Relaxed structures: amorphous Si61La34Al5 oxynitride with 19% N

A learned potential made each cell by melting and quenching, and DFT then relaxed it at 0 K.

A cell of the glass, with its volume free (Al2La12N12O49Si23), relaxed in r2SCAN+rVV10:
98
Lattice="10.9199 0 0 0 10.9199 0 0 0 10.9199" pbc="T T T"
La 9.78 2.293 0.116
N 8.706 9.234 0.098
La 1.677 10.77 0.135
O 5.473 4.263 0.259
N 0.51 6.33 0.264
Si 8.316 7.599 0.381
O 1.839 2.264 0.512
O 6.773 6.978 0.587
N 7.671 0.771 0.743
N 8.487 4.556 0.715
O 2.7 4.678 0.683
O 10.375 0.253 1.204
Si 8.863 10.555 1.228
N 4.382 7.966 1.256
Si 1.539 5.607 1.375
La 5.449 10.574 1.423
O 1.894 9.033 1.57
Si 2.258 3.196 1.794
Si 5.188 4.126 1.842
O 9.061 7.238 1.805
Si 5.739 7.075 1.891
O 3.386 0.324 1.98
O 3.899 3.232 2.238
O 0.992 4.263 2.246
Si 8.115 4.034 2.254
Si 2.924 8.051 2.254
O 5.135 5.637 2.415
O 6.54 3.412 2.515
O 2.23 6.59 2.459
O 9.221 2.916 2.572
O 8.583 10.141 2.796
O 1.891 2.106 3.148
N 6.682 7.72 3.114
O 8.066 5.298 3.243
Si 8.224 6.955 3.193
Si 2.91 0.848 3.43
O 3.572 8.438 3.71
O 6.37 10.712 3.905
O 4.292 1.262 4.228
Si 8.038 10.772 4.196
La 10.631 2.733 4.336
O 2.18 10.579 4.284
O 8.679 1.253 4.687
N 8.93 7.184 4.714
Si 2.993 9.313 4.997
Si 5.264 0.241 5.124
La 6.059 3.301 5.301
O 9.47 4.447 5.435
O 1.249 4.214 5.537
La 6.365 8.058 5.491
O 8.282 9.797 5.482
Si 8.564 5.776 5.614
O 3.856 3.918 5.738
O 6.96 5.545 5.711
O 2.004 8.325 5.823
N 4.385 9.87 5.799
La 10.481 8.586 6.109
O 2.109 1.742 6.161
Si 2.442 3.346 6.239
N 6.104 1.045 6.286
O 0.316 10.653 6.676
La 2.758 6.217 6.904
O 4.837 6.992 6.887
O 7.702 3.183 7.092
La 8.522 0.701 7.244
O 9.144 6.332 7.163
Si 1.063 1.025 7.303
O 10.713 2.096 7.312
La 10.646 4.405 7.612
O 2.178 3.837 7.802
O 6.937 7.352 7.937
La 4.684 0.319 8.148
O 5.211 2.845 8.131
N 9.152 8.878 8.144
Si 6.72 3.397 8.337
Si 5.486 6.497 8.37
O 0.822 6.691 8.386
Si 8.5 7.33 8.365
O 2.062 0.812 8.588
O 4.147 5.512 8.677
O 6.595 5.054 8.824
O 6.885 0.293 8.977
O 9.92 0.245 9.437
O 5.17 7.641 9.534
Si 9.707 9.56 9.589
N 7.463 2.817 9.75
La 3.503 3.502 9.717
O 10.476 4.092 9.813
N 8.841 6.716 9.917
Si 0.994 7.343 9.889
O 0.297 8.863 9.925
O 2.592 7.649 10.029
Si 6.842 1.311 10.279
O 4.002 9.856 10.316
Al 7.082 4.542 10.515
Si 4.029 8.236 10.479
O 5.226 1.347 10.636
Al 9.873 5.437 10.761

A cell of the glass, with its volume free (Al2La13N11O50Si22), relaxed in r2SCAN+rVV10:
98
Lattice="11.0402 0 0 0 11.0402 0 0 0 11.0402" pbc="T T T"
La 2.065 1.136 0.014
O 0.447 6.12 0.042
O 1.065 3.492 0.108
O 5.634 4.857 0.178
O 6.937 1.441 0.286
La 2.808 7.303 0.301
N 8.642 7.284 0.306
La 8.082 4.848 0.423
Si 5.334 1.156 0.564
O 10.853 0.125 0.802
Si 0.514 4.762 1.029
O 10.081 4.37 1.537
O 4.701 6.883 1.615
Si 5.311 5.352 1.716
Si 9.396 7.82 1.712
O 11.033 8.099 1.982
O 8.843 9.344 2.043
La 6.294 9.358 2.06
N 4.899 1.215 2.173
Al 9.852 10.779 2.187
N 1.497 5.21 2.289
O 2.494 2.638 2.548
N 6.85 5.073 2.46
O 8.942 1.106 2.666
N 4.284 4.584 2.807
O 9.063 6.71 2.869
O 4.243 9.216 2.909
Si 2.673 4.236 3.008
Si 3.577 1.519 3.163
N 2.459 0.226 3.501
Si 0.393 8.567 3.508
Al 7.51 6.347 3.591
O 1.993 8.583 3.635
O 11.008 10.235 3.573
O 6.446 7.69 3.668
O 6.883 10.61 3.822
La 6.161 3.157 3.867
Si 3.156 9.759 3.936
Si 9.411 1.827 4.035
La 10.573 4.854 3.975
N 0.045 1.889 4.182
O 8.732 3.291 4.174
Si 0.935 0.497 4.31
La 4.312 6.998 4.267
O 4.099 2.109 4.596
O 2.256 4.471 4.648
O 10.757 7.698 4.64
O 8.745 0.819 5.257
O 5.536 4.971 5.291
Si 7.487 10.764 5.253
O 7.91 6.025 5.353
O 3.637 9.453 5.451
O 1.263 0.143 5.886
O 2.609 6.872 5.996
Si 2.033 5.368 6.099
O 6.247 0.338 6.216
N 0.322 5.336 6.245
Si 6.503 5.829 6.234
O 7.988 9.528 6.17
La 2.684 2.232 6.577
O 5.794 7.241 6.557
La 9.482 7.666 6.594
O 7.364 2.605 6.854
O 0.259 2.657 7.171
O 2.858 4.465 7.167
O 10.853 9.307 7.203
La 10.247 0.514 7.304
Si 6.229 1.51 7.337
La 2.07 8.979 7.255
Si 10.882 4.205 7.404
O 4.84 2.253 7.518
O 9.251 4.343 7.468
O 6.793 5.065 7.675
La 6.022 9.162 7.771
Si 7.823 3.786 7.922
O 3.883 10.308 8.559
O 6.713 0.761 8.707
O 7.894 8.362 8.8
N 0.46 4.759 8.897
O 9.964 6.955 9.011
O 2.377 2.647 9.112
O 1.553 7.421 9.111
La 4.74 3.947 9.282
O 0.651 0.174 9.373
Si 0.39 6.365 9.44
N 7.563 3.239 9.475
N 9.168 0.829 9.662
Si 1.736 3.998 9.7
Si 7.696 1.559 9.851
Si 9.028 8.048 9.899
O 4.618 8.26 9.934
Si 4.088 9.783 10.096
O 2.878 5.075 10.153
O 9.995 9.307 10.223
Si 10.362 10.898 10.286
O 4.361 2.027 10.66
O 2.74 9.814 10.998
O 5.233 10.611 10.991

A cell of the glass, with its volume free (AlLa13N12O49Si23), relaxed in r2SCAN+rVV10:
98
Lattice="11.2448 0 0 0 11.2448 0 0 0 11.2448" pbc="T T T"
O 10.639 3.242 0.016
Si 2.569 4.987 0.326
O 4.275 1.861 0.424
La 3.897 8.658 0.405
La 8.557 4.168 0.477
Si 0.699 2.737 0.824
O 6.701 5.364 1.173
O 1.527 4.097 1.37
N 3.812 5.317 1.361
O 10.052 8.686 1.504
La 7.955 7.45 1.58
O 5.494 7.544 1.65
Si 5.291 5.934 1.729
La 0.452 6.972 2.047
O 5.211 11.002 2.044
Si 4.594 1.36 2.068
O 9.742 5.708 2.057
O 0.325 1.931 2.232
O 8.531 2.746 2.242
La 10.124 10.785 2.241
O 2.387 8.865 2.278
N 3.1 1.656 2.744
N 5.775 2.305 2.819
Si 7.4 1.948 3.089
N 7.745 0.192 3.188
Si 1.569 1.398 3.231
O 1.119 11.063 3.221
La 3.345 4.056 3.286
O 5.232 5.499 3.371
O 6.845 9.035 3.384
Si 6.228 10.587 3.363
Si 1.842 9.593 3.601
O 1.442 5.761 3.815
N 7.741 6.542 3.921
O 0.554 8.714 4.078
La 9.032 4.413 4.215
O 1.324 2.326 4.599
Si 6.315 5.825 4.566
O 9.991 11.122 4.602
N 8.04 2.17 4.713
Si 7.245 8.02 4.676
Si 8.529 0.548 4.847
O 2.841 10.068 4.772
N 5.487 10.979 4.791
O 6.66 4.447 5.296
N 5.798 7.282 5.33
Si 1.642 6.046 5.372
O 3.702 3.019 5.511
O 8.439 8.656 5.523
O 2.928 6.983 5.667
Si 4.194 10.42 5.662
La 5.846 2.168 5.855
Si 2.146 2.974 5.889
O 1.805 4.567 6.07
La 10.563 9.066 6.112
O 10.127 4.376 6.223
O 0.283 6.614 6.165
Si 4.426 7.483 6.315
O 8.058 0.097 6.36
O 4.311 9.081 6.579
O 3.93 0.39 6.743
O 1.74 2.174 7.232
Si 10.665 5.545 7.154
N 4.505 6.574 7.694
O 9.383 6.433 7.791
Si 8.635 0.013 7.903
Al 2.714 0.821 7.881
O 6.68 2.414 8.062
O 9.64 10.004 8.077
O 0.627 8.358 8.3
O 1.564 10.869 8.293
N 9.277 1.491 8.41
O 0.335 5.091 8.402
O 6.836 5.693 8.788
O 6.576 8.203 8.767
O 7.289 10.782 8.797
Si 8.085 2.588 8.858
O 8.836 4.089 8.936
Si 8.428 5.704 8.938
La 2.465 6.42 8.869
Si 5.63 6.832 8.897
La 0.069 2.761 9.005
O 3.562 1.58 9.227
Si 1.438 9.52 9.184
O 2.83 8.792 9.558
Si 6.811 9.472 9.729
La 5.748 1.098 9.948
La 10.02 8.473 9.925
N 2.881 4.061 10.202
O 4.768 6.877 10.258
O 7.617 2.364 10.426
O 8.885 6.323 10.368
O 5.476 10.055 10.427
O 0.533 9.728 10.53
Si 3.002 2.402 10.571
O 7.951 9.183 10.838
N 1.502 1.784 10.96
O 1.759 6.399 11.241

A cell of the glass, with its volume free (Al3La13N12O52Si23), relaxed in r2SCAN+rVV10:
103
Lattice="11.1663 0 0 0 11.1663 0 0 0 11.1663" pbc="T T T"
O 9.621 5.877 0.12
O 2.95 1.55 0.225
N 6.753 5.532 0.174
N 9.824 10.755 0.199
O 4.651 3.562 0.286
O 7.917 7.964 0.309
O 4.013 6.901 0.618
O 10.868 8.432 0.584
La 10.996 3.839 0.666
N 9.083 2.291 0.835
O 1.183 5.935 0.756
Al 1.783 0.566 1.019
Al 10.822 6.8 1.058
Si 3.957 2.4 1.151
Si 5.983 11.116 1.244
O 5.339 9.629 1.453
Al 2.576 6.567 1.591
O 5.009 1.234 1.727
O 0.806 1.763 1.785
N 7.47 0.253 1.89
La 6.125 7.238 1.997
O 2.267 8.223 2.007
Si 8.322 1.667 2.244
O 2.616 10.773 2.265
O 7.328 2.933 2.613
N 3.152 2.977 2.634
La 9.44 10.007 2.599
O 10.369 6.285 2.658
Si 1.481 2.61 3.03
O 3.104 5.755 3.03
Si 1.928 9.444 3.026
N 0.484 3.926 3.09
O 5.356 4.393 3.134
O 0.374 9.704 3.125
O 7.751 8.588 3.372
O 9.258 1.307 3.528
Si 3.76 4.356 3.533
Si 6.309 3.244 3.81
Si 10.934 5.272 3.802
O 7.669 6.23 4.23
La 3.704 0.516 4.315
O 1.513 1.655 4.346
O 4.947 7.608 4.319
O 2.679 9.296 4.451
O 5.54 2.045 4.573
Si 7.992 7.742 4.715
O 0.719 6.194 4.796
N 9.774 4.598 4.875
O 5.532 10.29 4.946
O 7.038 3.906 5.111
O 3.669 4.427 5.148
La 10.62 2.234 5.322
Si 8.204 5.038 5.268
La 2.811 6.91 5.346
O 9.503 7.925 5.339
Si 5.426 8.735 5.346
O 9.9 10.547 5.38
O 6.967 8.365 5.833
La 7.541 11.069 6.055
Si 10 9.215 6.281
O 3.596 1.085 6.657
O 1.017 3.753 6.659
O 8.218 1.957 6.813
N 8.267 5.671 6.786
La 10.669 5.935 6.842
O 4.51 8.635 6.751
La 5.087 3.18 6.868
O 0.193 8.5 6.959
O 8.911 9.485 7.435
O 1.839 6.043 7.525
O 1.652 10.466 7.462
Si 1.926 4.443 7.808
Si 2.8 0.388 7.884
O 10.502 2.101 7.873
N 6.32 10.382 8.135
O 3.458 4.13 8.198
Si 4.934 9.333 8.198
Si 8.836 2.28 8.301
Si 7.788 5.199 8.296
Si 1.038 9.173 8.259
O 6.167 4.864 8.362
O 1.914 1.528 8.636
O 5.627 1.933 8.849
Si 0.568 2.336 8.923
N 3.948 10.711 8.872
N 8.562 3.822 8.956
Si 5.506 0.369 9.147
O 2.128 8.41 9.115
O 0.986 3.919 9.177
O 8.171 6.564 9.218
O 5.029 8.193 9.347
O 10.931 9.503 9.276
N 8.52 1.095 9.477
La 8.165 9.606 9.622
La 4.635 5.649 9.916
O 11.077 1.852 10.348
O 5.953 0.07 10.717
Si 9.561 1.153 10.811
La 6.966 3.121 10.817
Si 8.099 6.43 10.879
Si 11.078 9.771 10.899
La 3.487 9.169 11.019
O 1.375 10.44 11.098

A cell of the glass, with its volume free (AlLa13N12O51Si24), relaxed in r2SCAN+rVV10:
101
Lattice="11.212 0 0 0 11.212 0 0 0 11.212" pbc="T T T"
N 1.631 2.115 0.345
O 6.007 1.51 0.36
La 5.576 5.747 0.412
O 4.072 3.299 0.451
Si 8.658 7.802 0.49
N 10.09 6.865 0.638
O 4.967 9.9 0.617
Si 2.407 3.533 0.788
O 9.272 4.352 0.827
La 0.383 9.66 0.801
N 1.574 7.239 0.954
O 8.549 1.114 1.129
Si 4.797 2.059 1.25
Si 3.56 10.447 1.214
O 7.571 8.154 1.583
O 3.835 0.806 1.719
Si 0.124 6.823 1.828
N 4.346 6.934 2.178
Si 2.843 7.697 2.166
N 2.791 9.402 2.232
O 11.108 0.071 2.291
Si 10.04 4.291 2.291
Al 9.736 1.172 2.366
O 2.531 3.692 2.43
O 0.086 5.306 2.408
O 10.485 2.766 2.539
O 5.34 2.73 2.602
O 10.921 8.138 2.703
La 5.972 9.123 2.878
O 6.434 5.19 3.007
La 1.542 1.657 3.249
O 9.071 4.864 3.459
O 2.015 6.99 3.48
La 4.201 5.131 3.773
N 6.39 0.468 3.878
Si 7.559 4.564 3.946
O 9.255 0.816 4.032
Si 6.056 2.107 3.953
O 7.541 2.913 4.009
O 8.13 9.668 4.267
Si 7.87 0.056 4.559
O 3.4 1.119 4.655
La 10.741 9.338 4.689
O 1.442 10.649 4.812
O 5.867 7.908 4.871
O 3.973 9.627 4.952
O 5.256 2.986 5.078
Si 1.919 6.696 5.084
O 1.753 5.033 5.177
Si 2.97 10.892 5.226
O 0.552 2.652 5.274
O 7.528 5.025 5.503
N 3.44 6.954 5.734
Si 4.502 8.248 5.7
O 0.676 7.403 5.785
La 9.333 2.378 6.113
O 8.029 0.347 6.167
Si 1.026 3.925 6.158
O 9.651 8.428 6.496
La 7.498 8.806 6.477
La 4.141 2.366 6.943
O 10.894 4.478 6.917
O 3.16 11.162 6.863
Si 6.935 5.052 7.04
O 5.309 4.912 7.127
O 5.013 8.545 7.229
O 2.1 3.619 7.377
O 7.573 3.616 7.68
N 7.639 6.429 7.719
La 10.529 6.727 7.692
O 0.695 10.571 7.729
O 10.525 1.633 7.965
La 3.808 6.446 8.194
Si 2.268 10.699 8.155
O 5.677 1.972 8.548
O 9.431 10.528 8.633
Si 10.799 0.187 8.665
O 2.933 9.42 8.827
N 7.445 8.825 8.987
O 2.474 0.894 9.071
Si 6.768 3.059 9.068
Si 7.202 7.144 9.166
O 1.305 6.629 9.253
La 0.443 3.425 9.38
La 5.157 9.682 9.524
O 10.028 5.055 9.575
O 5.619 7.204 9.6
Si 8.43 9.916 9.72
O 6.201 4.315 9.881
O 7.942 2.321 9.981
N 0.144 0.248 10.236
O 7.402 11.016 10.342
O 3.554 6.385 10.537
Si 1.691 0.82 10.571
N 8 6.595 10.609
Si 1.948 6.263 10.744
Si 9.377 5.57 10.937
N 1.612 4.652 11.05
O 9.241 9.207 10.977
Si 7.538 1.242 11.125
O 2.484 10.723 11.211

A cell of the glass, with its volume free (Al2La13N11O50Si22), relaxed in r2SCAN+rVV10:
98
Lattice="10.9588 0 0 0 10.9588 0 0 0 10.9588" pbc="T T T"
Si 6.565 1.141 0.001
O 9.899 6.98 0.033
O 6.792 2.785 0.108
La 3.281 0.041 0.423
Si 2.993 6.341 0.4
La 0.493 8.836 0.622
O 8.261 4.721 0.847
N 8.449 9.365 0.96
O 10.265 2.436 1.053
O 0.365 4.8 1.133
Si 6.959 3.89 1.292
Si 10.543 0.894 1.407
La 7.789 7.049 1.409
O 6.655 0.518 1.587
O 5.759 4.991 1.598
N 0.993 0.14 1.84
O 4.38 2.087 1.845
La 2.568 3.493 1.846
O 2.873 5.973 1.944
O 3.071 9.406 2.172
Si 8.001 10.443 2.188
O 9.241 0.536 2.374
O 7.113 3.016 2.649
Al 5.828 1.786 2.697
O 0.714 7.84 2.737
O 9.482 6.318 2.752
La 9.864 3.918 2.972
Al 2.061 10.464 3.134
Si 5.619 5.561 3.172
O 5.15 7.122 3.151
O 1.022 2.856 3.591
Si 10.647 6.975 3.631
N 7.428 9.794 3.597
O 7.117 5.731 3.718
La 2.918 7.353 3.827
O 2.826 0.922 3.873
O 4.516 4.629 3.974
O 5.849 1.074 4.26
O 0.476 5.781 4.406
O 1.882 9.445 4.609
Si 7.019 0.004 4.723
Si 1.812 1.972 4.723
O 9.889 7.971 4.699
La 6.721 7.765 5.147
O 8.253 0.874 5.379
O 10.028 3.17 5.518
N 2.958 2.939 5.558
Si 3.932 4.309 5.551
N 1.088 0.877 5.825
Si 1.34 10.207 5.908
O 6.198 10.179 5.914
La 4.145 0.74 6.015
N 2.957 5.622 6.04
O 4.525 7.739 6.04
O 7.566 3.274 6.072
Si 8.855 2.25 6.205
Si 9.958 8.168 6.299
O 5.277 4.244 6.517
La 0.712 4.745 6.581
O 7.265 6.021 6.626
O 0.052 9.418 6.589
O 8.468 8.568 6.804
Si 6.885 4.46 6.934
Si 3.643 6.801 7.031
O 10.394 6.811 7.066
O 2.52 10.07 7.122
O 5.664 1.413 7.612
N 9.127 1.561 7.733
O 2.386 7.633 7.744
La 7.522 10.754 7.822
La 0.186 0.244 8.393
O 3.192 1.653 8.439
O 7.568 4.38 8.45
N 4.474 6.23 8.497
Si 2.728 9.071 8.477
O 2.522 4.195 8.586
La 8.545 6.669 8.64
O 0.602 2.505 8.672
O 4.384 8.924 8.805
Si 4.803 1.858 8.901
Si 2.102 2.698 9.18
O 4.946 3.464 9.16
Si 3.978 4.746 9.157
O 9.268 9.44 9.213
O 10.467 5.049 9.453
Si 4.97 7.549 9.542
La 9.137 2.989 9.736
N 1.848 9.736 9.727
O 6.547 7.529 9.877
N 7.88 0.591 10.137
N 5.136 0.857 10.184
Si 8.848 10.26 10.546
O 2.295 2.364 10.737
O 3.589 4.955 10.735
O 1.506 6.643 10.684
Si 0.038 5.747 10.84
O 10.312 0.093 10.862
O 4.056 7.493 10.929
